Relaxed surfaces of AgPSe (Pnma)

Miller indices refer to the conventional cell with roughly a = 12.5 Å, b = 3.7 Å, c = 6.1 Å. A slab's termination, or an adsorbate's site, needn't be the most stable one. Unless it was free, the lattice is the bulk crystal's, which may come from another functional.

A (100) slab with H added as an adsorbate (8 Ag, 1 H, 8 P and 8 Se atoms), relaxed in RPBE with the first 16 atoms held:
25
Lattice="3.8034 6.1612 0 -3.8034 6.1612 0 0 0 24.6947" pbc="T T F"
Se -2.853 7.593 5.875
Se 0.951 7.593 5.875
Ag -0.951 5.781 6.513
Ag 2.853 5.781 6.513
P -0.951 3.744 7.88
P -0.951 9.905 7.88
P 0.951 2.3 7.963
P 0.951 8.461 7.963
Ag -2.853 6.669 9.677
Ag 0.951 6.669 9.677
Se -0.951 4.71 9.939
Se 2.853 4.71 9.939
Se 0.951 1.63 12.256
Se 0.951 7.791 12.256
Ag -0.951 3.589 12.518
Ag -0.951 9.75 12.518
P 2.853 5.468 14.12
P -0.927 5.464 14.188
P -2.885 6.756 14.273
P 0.929 6.817 14.317
Ag 0.168 2.46 15.61
Ag 0.996 8.876 15.662
H 1.63 4.288 16.385
Se -0.938 4.639 16.365
Se -0.737 10.914 16.372

A (100) slab with H added as an adsorbate (8 Ag, 1 H, 8 P and 8 Se atoms), relaxed in RPBE with the first 16 atoms held:
25
Lattice="3.8034 6.1612 0 -3.8034 6.1612 0 0 0 24.6947" pbc="T T F"
Se -2.853 7.593 5.875
Se 0.951 7.593 5.875
Ag -0.951 5.781 6.513
Ag 2.853 5.781 6.513
P -0.951 3.744 7.88
P -0.951 9.905 7.88
P 0.951 2.3 7.963
P 0.951 8.461 7.963
Ag -2.853 6.669 9.677
Ag 0.951 6.669 9.677
Se -0.951 4.71 9.939
Se 2.853 4.71 9.939
Se 0.951 1.63 12.256
Se 0.951 7.791 12.256
Ag -0.951 3.589 12.518
Ag -0.951 9.75 12.518
P -0.966 5.463 14.223
P 2.389 5.13 14.335
P -2.55 7.04 14.34
P 0.871 6.805 14.352
H -0.03 12.219 14.354
Ag 0.898 8.876 15.697
Ag 0.635 2.72 15.821
Se -1.14 4.636 16.345
Se 2.643 4.381 16.438

A (100) slab with H added as an adsorbate (8 Ag, 1 H, 8 P and 8 Se atoms), relaxed in RPBE with the first 16 atoms held:
25
Lattice="3.8034 6.1612 0 -3.8034 6.1612 0 0 0 24.6947" pbc="T T F"
Se -2.853 7.593 5.875
Se 0.951 7.593 5.875
Ag -0.951 5.781 6.513
Ag 2.853 5.781 6.513
P -0.951 3.744 7.88
P -0.951 9.905 7.88
P 0.951 2.3 7.963
P 0.951 8.461 7.963
Ag -2.853 6.669 9.677
Ag 0.951 6.669 9.677
Se -0.951 4.71 9.939
Se 2.853 4.71 9.939
Se 0.951 1.63 12.256
Se 0.951 7.791 12.256
Ag -0.951 3.589 12.518
Ag -0.951 9.75 12.518
P -0.87 5.288 14.234
P 2.733 5.418 14.276
P 0.812 6.751 14.325
P 0.349 1.056 14.379
H -0.835 1.881 14.411
Ag 0.836 8.846 15.689
Ag 1.413 2.657 15.945
Se -0.804 4.365 16.279
Se -0.811 10.824 16.422

A (100) slab with OH added as an adsorbate (8 Ag, 1 H, 1 O, 8 P and 8 Se atoms), relaxed in RPBE with the first 16 atoms held:
26
Lattice="3.8034 6.1612 0 -3.8034 6.1612 0 0 0 24.6947" pbc="T T F"
Se -2.853 7.593 5.875
Se 0.951 7.593 5.875
Ag -0.951 5.781 6.513
Ag 2.853 5.781 6.513
P -0.951 3.744 7.88
P -0.951 9.905 7.88
P 0.951 2.3 7.963
P 0.951 8.461 7.963
Ag -2.853 6.669 9.677
Ag 0.951 6.669 9.677
Se -0.951 4.71 9.939
Se 2.853 4.71 9.939
Se 0.951 1.63 12.256
Se 0.951 7.791 12.256
Ag -0.951 3.589 12.518
Ag -0.951 9.75 12.518
P -1.071 5.315 14.345
P 2.83 5.358 14.347
P 0.92 6.787 14.331
Ag 1.044 2.883 14.682
P -2.856 6.655 15.084
Ag 0.785 8.796 15.711
Se -0.883 4.117 16.265
Se 2.6 4.255 16.317
O -2.822 6.454 16.711
H -2.335 5.619 16.979

A (100) slab with OH added as an adsorbate (8 Ag, 1 H, 1 O, 8 P and 8 Se atoms), relaxed in RPBE with the first 16 atoms held:
26
Lattice="3.8034 6.1612 0 -3.8034 6.1612 0 0 0 24.6947" pbc="T T F"
Se -2.853 7.593 5.875
Se 0.951 7.593 5.875
Ag -0.951 5.781 6.513
Ag 2.853 5.781 6.513
P -0.951 3.744 7.88
P -0.951 9.905 7.88
P 0.951 2.3 7.963
P 0.951 8.461 7.963
Ag -2.853 6.669 9.677
Ag 0.951 6.669 9.677
Se -0.951 4.71 9.939
Se 2.853 4.71 9.939
Se 0.951 1.63 12.256
Se 0.951 7.791 12.256
Ag -0.951 3.589 12.518
Ag -0.951 9.75 12.518
P 2.854 5.325 14.206
P -0.95 5.403 14.256
P -2.82 6.846 14.321
P 0.92 6.846 14.321
Ag 0.764 2.543 16.139
Ag 1.142 8.703 16.138
Se -0.948 10.354 16.167
Se -0.949 4.816 16.4
O -0.949 1.688 17.315
H 2.855 6.878 17.368

A (012) slab (20 Ag, 20 P and 20 Se atoms), relaxed in r2SCAN+rVV10 with the first 24 atoms held:
60
Lattice="9.394 0 0 0 12.3717 0 0 0 26.1462" pbc="T T F"
Se 0.872 2.007 10.868
Ag 3.505 1.715 11.211
P 3.596 6.22 11.321
P 1.283 6.152 11.363
Ag 1.374 10.657 11.473
Se 4.007 10.364 11.816
Se 4.178 4.179 12.022
Ag 6.811 4.471 12.365
P 4.589 0.034 12.517
P 6.902 12.338 12.475
Ag 4.68 7.901 12.627
Se 7.313 8.193 12.97
Se 7.484 2.007 13.176
Ag 0.723 1.715 13.519
P 0.814 6.22 13.629
P 7.895 6.152 13.671
Ag 7.986 10.657 13.781
Se 1.226 10.364 14.125
Se 1.396 4.179 14.33
Ag 4.029 4.471 14.673
P 1.807 0.034 14.826
P 4.12 12.338 14.783
Ag 1.899 7.901 14.936
Se 4.532 8.193 15.279
Se 1.548 10.948 7.196
Se 3.911 1.457 7.389
Se 3.812 7.627 7.851
P 0.645 0.446 8.192
P 2.751 12.339 8.626
Ag 3.475 3.493 8.854
P 6.248 5.933 8.869
Ag 2.008 9.051 8.946
Ag 5.843 1.662 9.129
P 4.116 5.816 9.164
Se 7.306 10.303 9.338
Ag 4.883 9.351 9.481
Se 7.053 3.931 9.651
P 7.232 12.342 10.224
P 0.077 12.325 10.292
Ag 7.081 7.577 10.423
Ag 9.364 4.427 10.479
Se 0.487 8.145 10.717
Se 4.917 1.959 15.429
Ag 7.716 1.391 15.723
Ag 5.433 10.613 15.667
P 5.327 6.14 15.855
P 7.565 6.156 15.922
Se 7.745 10.117 16.495
Ag 0.521 3.165 16.666
Se 7.491 4.117 16.808
Ag 8.954 7.847 17.018
P 1.287 12.002 16.982
Ag 3.395 2.865 17.2
Ag 1.928 9.678 17.293
P 8.55 12.119 17.277
P 2.652 6.153 17.52
P 4.759 6.632 17.955
Se 1.592 1.442 18.295
Se 1.492 7.643 18.757
Se 3.855 4.762 18.95

A (211) slab (24 Ag, 24 P and 24 Se atoms), relaxed in r2SCAN+rVV10:
72
Lattice="7.0035 0 0 -3.2722 13.8347 0 0 0 30.6279" pbc="T T F"
Se 5.899 1.709 7.412
Se 0.843 8.59 7.459
Ag 1.243 2.28 7.975
P 5.156 3.683 8.144
P 3.498 10.51 8.098
Ag -1.584 9.069 8.26
P 3.139 3.342 8.893
Se 2.4 5.471 8.865
P 1.505 10.109 8.91
Ag -0.148 11.784 9.31
Se -2.651 12.228 9.287
Ag -0.131 4.872 9.393
Ag 6.693 0.803 9.944
Se 4.108 0.354 10.2
Se -1.298 7.284 10.236
Ag 3.012 7.007 10.884
P 1.726 9.039 10.909
P 3.324 2.33 10.956
P 1.185 1.857 11.553
P -0.458 8.843 11.601
Ag -1.891 10.822 11.569
Se 0.375 3.921 11.873
Se 2.514 10.765 12.125
Ag 4.844 3.246 12.527
Ag 1.741 13.346 12.563
Se 4.048 5.771 12.984
Se -0.851 12.767 13.117
Ag 1.399 5.815 13.415
P 1.557 0.93 13.641
P -0.099 7.708 13.575
Ag 3.281 9.288 14.16
P 6.409 0.478 14.289
P 4.754 7.429 14.306
Se 5.701 2.516 14.878
Se 0.722 9.285 14.932
Ag 3.06 2.109 15.113
Ag -0.247 11.704 15.515
Se 2.091 4.528 15.696
Se 4.115 11.297 15.749
P 5.063 6.383 16.321
P 3.408 13.335 16.339
Ag -0.468 4.525 16.468
P 1.256 12.883 16.986
P 2.912 6.105 17.053
Ag 1.414 7.998 17.213
Se 3.665 1.046 17.511
Se -1.235 8.041 17.644
Ag 1.072 0.467 18.065
Ag -2.031 10.566 18.101
Se 0.299 3.048 18.503
Se 2.438 9.892 18.755
P 3.272 4.97 19.027
Ag 4.704 2.99 19.059
P 1.628 11.956 19.075
P 1.088 4.774 19.719
Ag -0.198 6.805 19.744
P -0.511 11.483 19.672
Se 4.111 6.528 20.392
Se -1.294 13.459 20.428
Ag 3.123 13.01 20.684
Ag 2.944 8.941 21.234
Se 5.464 1.585 21.341
Ag 2.961 2.029 21.318
P 1.308 3.704 21.718
P -0.326 10.47 21.735
Se 0.413 8.342 21.763
Ag 4.397 4.744 22.368
P -0.685 3.303 22.53
P -2.343 10.13 22.484
Ag 1.57 11.532 22.653
Se 1.971 5.222 23.169
Se 3.918 12.104 23.216

A (311) slab (20 Ag, 20 P and 20 Se atoms), relaxed in r2SCAN+rVV10 with the first 25 atoms held:
60
Lattice="7.0035 0 0 -1.4066 15.4702 0 0 0 28.2115" pbc="T T F"
Ag 5.168 8.762 11.586
P 0.152 14.179 11.873
Se 3.976 3.683 12.152
Se 2.568 8.67 12.196
P 4.986 13.643 12.475
Ag 1.377 3.59 12.762
P -0.077 5.461 13.071
Ag 1.666 10.966 13.24
Se 5.612 0.088 13.324
Se -0.933 10.406 13.5
Ag 1.606 14.998 13.584
P 4.756 5.033 13.753
Ag 3.302 6.904 14.062
P 5.29 12.32 14.349
Se 2.11 1.824 14.628
Se 0.703 6.811 14.672
P 3.12 11.785 14.951
Ag 6.515 1.731 15.238
P 5.06 3.602 15.547
Ag -0.2 9.107 15.716
Se 2.34 13.699 15.8
Se 4.205 8.547 15.976
Ag -0.259 13.139 16.06
P 2.891 3.174 16.229
Ag 1.436 5.045 16.538
Se 0.368 7.734 7.271
P 3.351 9.166 8.136
Se 2.704 14.223 8.309
Ag 4.996 7.423 8.544
P 1.323 8.766 8.94
Ag 5.064 14.747 8.908
P 3.389 0.561 9.427
Se 6.085 5.331 9.741
Ag -0.214 10.44 9.712
Se 4.242 10.559 9.693
P 1.362 0.077 10.059
Ag 3.573 5.72 10.421
Se 0.605 2.115 10.608
P 1.749 7.283 10.623
Ag 3.568 12.993 10.598
Ag 5.09 1.328 10.986
Se 1.02 12.333 10.984
P -0.386 6.828 11.317
P 3.447 10.489 16.791
Se 5.831 4.974 17.13
Se -1.099 15.391 17.17
Ag 4.79 0.204 17.272
P 1.285 9.968 17.332
P 3.179 1.794 18.015
Ag 4.773 7.31 18.319
Se 0.601 11.843 18.324
Ag 5.152 10.967 18.424
P 1.155 1.346 18.702
Se 2.258 6.513 18.656
Ag 6.299 2.871 18.751
P 1.521 8.57 19.156
Se 3.855 3.121 19.631
P -0.492 8.097 19.83
Ag 3.44 9.413 20.246
Se 5.784 9.954 20.881

A (311) slab (20 Ag, 20 P and 20 Se atoms), relaxed in r2SCAN+rVV10 with the first 22 atoms held:
60
Lattice="7.0035 0 0 -1.4066 15.4702 0 0 0 26.8242" pbc="T T F"
Ag 4.879 1.386 11.108
P -0.382 6.892 11.277
Ag 5.168 8.762 11.586
P 0.152 14.179 11.873
Se 3.976 3.683 12.152
Se 2.568 8.67 12.196
P 4.986 13.643 12.475
Ag 1.377 3.59 12.762
P -0.077 5.461 13.071
Ag 1.666 10.966 13.24
Se 5.612 0.088 13.324
Se -0.933 10.406 13.5
Ag 1.606 14.998 13.584
P 4.756 5.033 13.753
Ag 3.302 6.904 14.062
P 5.29 12.32 14.349
Se 2.11 1.824 14.628
Se 0.703 6.811 14.672
P 3.12 11.785 14.951
Ag 6.515 1.731 15.238
P 5.06 3.602 15.547
Ag -0.2 9.107 15.716
Se 0.917 7.497 7.16
P 2.29 2.012 7.831
Se 3.194 4.023 7.753
Ag 5.488 7.702 8.13
P 3.608 9.211 8.171
Se 2.569 14.544 8.152
P 1.611 8.685 8.871
Ag 4.928 14.822 8.865
Ag 0.972 3.793 9.118
P 3.23 0.753 9.453
Ag -0.053 10.243 9.561
Se 5.992 5.478 9.667
Se 4.462 10.683 9.692
P 1.215 0.017 10.109
Ag 3.254 5.354 10.168
P 1.795 7.25 10.636
Ag 3.517 13.032 10.571
Se 0.401 2.001 10.87
Se 1.006 12.34 10.919
Se 2.267 13.624 15.905
Se 4.277 8.492 15.954
P 2.884 3.244 16.188
Ag -0.245 12.932 16.253
Ag 1.425 5.139 16.657
P 3.464 10.476 16.715
Se -1.19 15.281 17.132
Se 5.691 5.015 17.158
Ag 4.731 0.251 17.263
P 1.449 9.741 17.372
Ag 3.707 6.701 17.706
P 3.067 1.809 17.953
Ag 5.348 11.142 17.959
P 1.071 1.282 18.653
Ag 6.194 2.792 18.695
Se 0.703 11.42 18.672
P 2.389 8.481 18.993
Se 1.485 6.471 19.071
Se 3.762 2.997 19.664

A (021) slab (24 Ag, 24 P and 24 Se atoms), relaxed in r2SCAN+rVV10:
72
Lattice="12.3717 0 0 0 12.5299 0 0 0 24.4488" pbc="T T F"
Se 10.876 11.91 7.22
Se 4.76 10.866 7.468
P 6.5 12.184 7.578
Se 1.771 1.95 7.824
P 0.243 10.804 7.905
Se 7.983 2.526 8.046
P 12.19 3.03 8.094
Ag 2.438 11.857 8.069
Ag 8.61 11.232 8.369
P 6.111 1.497 8.696
Ag 4.063 2.81 8.705
Ag 10.316 1.55 8.763
Se 10.524 5.722 8.84
Se 4.288 5.437 8.881
P 6.343 6.357 9.021
P 0.031 4.714 9.519
Ag 8.127 4.77 9.517
Ag 1.88 6.277 9.568
Se 2.011 8.872 9.815
Se 8.244 9.011 9.809
P 12.287 9.789 9.843
Ag 4.529 9.931 10.041
Ag 10.721 7.976 10.222
P 6.189 8.16 10.225
Ag 1.641 0.837 10.339
P 6.302 0.66 10.788
Se 10.372 12.512 10.948
Se 4.204 12.365 10.968
Ag 7.892 11.383 11.192
P 0.068 11.634 11.159
Ag 4.359 4.125 11.293
P 12.229 3.996 11.64
Se 1.906 3.045 11.798
Se 8.118 3.461 11.858
P 6.081 2.537 12.053
Ag 10.548 2.331 12.242
Ag 1.823 7.584 12.207
P 6.291 7.378 12.396
Se 4.254 6.454 12.591
Se 10.466 6.87 12.65
P 0.142 5.919 12.809
Ag 8.013 5.79 13.155
P 12.304 10.811 13.29
Ag 4.479 11.061 13.257
Se 1.999 9.933 13.501
Se 8.167 10.08 13.481
P 6.07 9.255 13.661
Ag 10.731 9.078 14.11
P 6.182 1.755 14.224
Ag 1.651 1.939 14.227
Ag 7.843 12.514 14.407
P 0.085 0.125 14.606
Se 4.128 0.904 14.639
Se 10.361 1.042 14.634
Ag 10.492 3.638 14.881
Ag 4.245 5.144 14.932
P 12.341 5.201 14.93
P 6.029 3.557 15.428
Se 1.848 4.193 15.609
Se 8.084 4.478 15.568
Ag 8.308 7.105 15.744
Ag 2.056 8.364 15.686
P 6.26 8.418 15.752
Ag 3.762 11.213 16.08
P 0.182 6.884 16.355
Se 4.389 7.389 16.402
Ag 9.934 10.588 16.38
P 12.128 11.641 16.544
Se 10.601 7.964 16.625
P 5.871 10.26 16.871
Se 7.611 11.578 16.981
Se 1.495 10.535 17.229

A (111) slab (16 Ag, 16 P and 16 Se atoms), relaxed in r2SCAN+rVV10 with the first 17 atoms held:
48
Lattice="7.0035 0 0 1.8656 12.7532 0 0 0 26.3432" pbc="T T F"
P 6.622 10.81 11.155
Se 0.703 0.052 11.312
Ag 6.804 2.573 11.382
Se 4.205 2.158 11.839
P 3.424 4.252 11.878
P 1.254 3.992 12.64
Se 7.478 6.086 12.68
Ag 4.879 5.67 13.136
Se 3.976 8.192 13.207
P 6.926 10.187 13.363
Ag 3.302 11.902 13.716
Ag 1.377 8.344 13.805
P 4.756 10.058 14.158
Se 7.706 12.053 14.315
Ag 4.938 1.822 14.385
Se 2.339 1.406 14.842
P 1.559 3.5 14.882
Se 7.948 9.62 7.236
P 3.595 11.591 7.445
Ag 5.528 10.251 7.9
Se 2.604 0.851 7.975
Ag 5.094 0.439 8.333
P 8.594 11.442 8.299
Se 6.055 2.947 8.745
Ag 1.588 3.059 8.98
P 5.204 5.013 8.98
Se 2.362 6.792 9.281
P 3.162 4.728 9.666
Ag 6.848 6.434 10.076
Se 5.768 8.961 10.21
P 1.808 10.843 10.479
Ag 5.127 12.685 10.558
Ag 3.065 8.805 10.794
P 6.431 3.183 15.576
Se 5.578 5.256 15.731
Ag 3.008 4.894 16.268
Se 2.168 7.445 16.277
Ag 6.619 7.626 16.258
P 5.043 9.433 16.341
Ag 8.442 11.196 16.741
P 3 9.358 17.108
Ag 3.025 0.87 17.379
Se 5.857 11.12 17.537
P 6.647 2.63 17.793
Se 0.434 0.573 18.11
P 4.587 2.41 18.471
Ag 1.518 3.863 18.515
Se 3.901 4.498 18.849

A (411) slab (20 Ag, 20 P and 20 Se atoms), relaxed in r2SCAN+rVV10 with the first 31 atoms held:
60
Lattice="7.0035 0 0 0.459 17.505 0 0 0 28.3584" pbc="T T F"
Se 3.976 1.898 11.576
Ag 5.168 7.006 11.734
Se 0.932 10.553 11.674
Ag 1.377 1.72 12.167
Se 6.071 15.678 12.228
Se 2.568 6.828 12.326
Ag 3.472 15.087 12.406
P 6.926 3.528 12.738
P 7.156 12.328 12.785
P 4.986 11.713 13.305
P 4.756 3.008 13.352
Ag 1.666 8.954 13.684
Se 2.569 17.213 13.764
Ag 3.302 4.816 13.923
Se 6.07 8.363 13.862
Se 4.206 13.488 14.416
Ag 6.974 17.034 14.356
Se 0.703 4.638 14.514
Ag 1.606 12.896 14.594
P 5.06 1.338 14.926
P 5.29 10.138 14.973
P 2.891 0.818 15.541
P 3.12 9.522 15.493
Ag 6.804 6.764 15.872
Se 4.205 6.172 16.05
Se 0.704 15.022 15.952
Ag 1.436 2.626 16.111
Ag 5.108 14.844 16.544
Se 2.34 11.298 16.605
Se 5.841 2.448 16.702
Ag 6.744 10.706 16.782
Se 0.414 6.509 7.302
P 3.371 7.864 8.365
Ag 5.022 6.088 8.523
P 1.345 7.358 9.086
Se 2.611 12.831 9.331
Se 6.101 3.846 9.444
Ag 6.778 8.883 10.043
Ag 4.98 13.239 9.963
Se 4.244 9.053 10.096
Ag 3.598 4.169 10.189
P 1.764 5.679 10.569
P 1.895 14.511 10.641
P 6.629 5.128 11.195
P 6.883 13.894 11.188
Ag 3.488 11.266 11.424
P 3.45 7.982 17.136
P 3.599 16.647 17.142
P 1.278 7.413 17.595
P 1.559 16.137 17.721
Ag 6.255 0.137 18.025
Ag 4.79 4.613 18.188
Se 2.257 3.815 18.4
Ag 5.146 8.189 18.833
Se 3.809 0.267 18.909
Se 0.581 9.131 18.852
P 1.506 5.767 19.208
P 6.51 5.175 19.816
Ag 3.431 6.42 20.408
Se 5.771 6.866 21.121

A (511) slab (24 Ag, 24 P and 24 Se atoms), relaxed in r2SCAN+rVV10 with the first 43 atoms held:
72
Lattice="7.0035 0 0 2.3247 19.8165 0 0 0 30.2112" pbc="T T F"
Ag 1.377 0.236 11.634
Ag 5.168 5.538 11.787
P 6.851 12.46 11.935
Ag 3.531 9.677 12.007
Se 7.936 9.069 12.118
P 6.926 1.97 12.4
Se 2.568 5.295 12.355
P 4.756 1.385 12.954
Se 4.435 17.876 12.999
Se 6.071 14.102 13.235
Ag 3.472 13.495 13.347
P 7.156 10.711 13.419
Ag 8.839 17.634 13.567
Ag 3.302 3.119 13.72
Ag 1.666 7.258 13.94
P 4.986 10.042 13.867
Se 6.07 6.651 14.051
Se 0.703 2.877 14.288
P 7.385 19.368 14.333
Se 2.569 15.458 14.932
P 5.215 18.783 14.887
Se 4.206 11.683 15.168
Ag 1.606 11.076 15.28
P 5.29 8.292 15.352
Ag 6.974 15.215 15.499
Ag 1.436 0.701 15.653
P 3.12 7.623 15.8
Ag 6.804 4.84 15.873
Se 4.205 4.232 15.984
Se 5.841 0.458 16.221
P 5.52 16.949 16.266
P 3.35 16.365 16.819
Se 7.707 13.039 16.864
Se 2.34 9.265 17.101
Ag 6.744 8.658 17.212
P 3.424 5.874 17.285
Ag 5.108 12.797 17.432
Ag 8.899 18.099 17.586
P 1.254 5.205 17.733
Ag 4.938 2.421 17.806
Se 2.339 1.814 17.917
P 3.654 14.531 18.199
Se 6.3 17.856 18.154
Se 0.878 5.316 7.185
Ag 5.475 5.306 8.163
P 3.569 6.714 8.57
P 1.562 6.074 9.129
Se 5.884 2.826 9.166
Se 2.575 11.513 10.067
Ag 3.41 2.588 10.155
Ag 6.941 7.437 10.22
Se 4.432 7.804 10.356
P 1.772 4.265 10.517
Ag 4.945 11.852 10.703
P 6.6 3.766 11.041
Se 4.133 0.267 11.117
P 1.888 13.083 11.513
P 8.61 13.951 18.728
Ag 5.094 5.842 18.999
Se 7.557 6.842 19.09
P 1.591 3.481 19.2
Ag 6.763 15.416 19.202
P 6.451 2.787 19.59
Ag 2.93 0.011 19.861
Se 2.745 18.95 19.998
Se 4.315 15.406 20.102
Ag 3.292 3.424 20.911
P 6.668 0.982 21.009
Se 5.752 4.32 21.064
P 4.663 0.337 21.539
Ag 1.578 1.5 22.286
Se 3.916 1.852 23.047

A (511) slab (36 Ag, 36 P and 36 Se atoms), relaxed in r2SCAN+rVV10 with the first 43 atoms held:
108
Lattice="7.0035 0 0 2.3247 19.8165 0 0 0 36.0098" pbc="T T F"
Se 2.569 15.458 14.932
P 5.215 18.783 14.887
Se 4.206 11.683 15.168
Ag 1.606 11.076 15.28
P 5.29 8.292 15.352
Ag 6.974 15.215 15.499
Ag 1.436 0.701 15.653
P 3.12 7.623 15.8
Ag 6.804 4.84 15.873
Se 4.205 4.232 15.984
Se 5.841 0.458 16.221
P 5.52 16.949 16.266
P 3.35 16.365 16.819
Se 7.707 13.039 16.864
Se 2.34 9.265 17.101
Ag 6.744 8.658 17.212
P 3.424 5.874 17.285
Ag 5.108 12.797 17.432
Ag 8.899 18.099 17.586
P 1.254 5.205 17.733
Ag 4.938 2.421 17.806
Se 2.339 1.814 17.917
P 3.654 14.531 18.199
Se 6.3 17.856 18.154
Se 5.842 10.62 18.797
P 8.487 13.946 18.752
Se 7.478 6.846 19.034
Ag 4.879 6.239 19.145
P 1.559 3.455 19.218
Ag 3.243 10.378 19.365
Ag 7.033 15.68 19.519
Ag 3.072 0.003 19.739
P 6.392 2.786 19.666
Se 2.798 19.212 19.85
P 1.788 12.112 20.132
Se 4.434 15.438 20.087
Se 3.976 8.202 20.73
P 6.622 11.527 20.685
Se 5.612 4.428 20.967
Ag 3.013 3.821 21.078
P 6.697 1.037 21.151
Ag 1.377 7.96 21.298
Ag 5.168 13.262 21.452
Se 0.862 5.406 7.212
Ag 5.471 5.401 8.206
P 3.54 6.765 8.622
Se 5.796 2.938 9.203
P 1.541 6.094 9.185
Se 2.655 11.677 10.029
Ag 3.34 2.554 10.245
Ag 6.906 7.466 10.249
Se 4.402 7.902 10.372
P 1.721 4.268 10.561
Ag 5 11.98 10.788
Se 4.275 0.233 11.051
P 6.547 3.795 11.106
P 1.905 13.148 11.554
Ag 5.129 5.656 11.8
Ag 1.73 0.454 11.891
Ag 3.463 9.842 11.959
Se 7.907 9.223 12.052
P 6.899 12.501 12.088
P 6.923 1.951 12.442
Se 2.568 5.303 12.378
P 4.775 1.3 12.946
Se 4.568 17.84 12.97
Se 6.153 14.374 13.073
Ag 3.645 13.474 13.216
P 7.084 10.715 13.522
Ag 3.33 3.085 13.646
Ag 1.728 7.416 13.836
Ag 2.091 17.792 13.815
P 4.948 10.015 13.885
Se 6.134 6.684 14.057
Se 0.723 2.888 14.307
P 7.386 19.339 14.357
P 4.504 0.458 21.617
Se 7.87 16.867 21.72
Ag 3.504 17.378 21.677
P 6.944 9.736 22.049
Se 2.522 13.098 21.996
P 4.749 9.273 22.558
Se 2.094 5.687 22.739
Ag 1.398 1.168 22.815
Ag 6.604 6.111 22.886
Se 3.871 2.071 23
P 7.146 18.505 23.06
Ag 3.458 11.094 23.445
P 4.994 17.828 23.5
Ag 8.636 15.135 23.552
Se 6.089 14.317 23.729
P 4.959 7.474 23.942
Se 7.778 10.619 23.925
P 2.965 6.791 24.515
Ag 8.8 18.38 24.785
P 5.344 16.054 24.933
Se 4.27 19.403 24.896
Ag 1.047 8.167 24.973
P 3.199 15.373 25.328
Ag 6.671 12.51 25.675
Se 5.623 8.257 25.89
Se 4.156 11.668 25.889
Ag 7.043 16.04 26.645
P 3.394 13.589 26.781
Se 2.513 16.879 26.839
P 8.398 12.948 27.333
Ag 5.305 14.145 28.045
Se 7.637 14.48 28.813
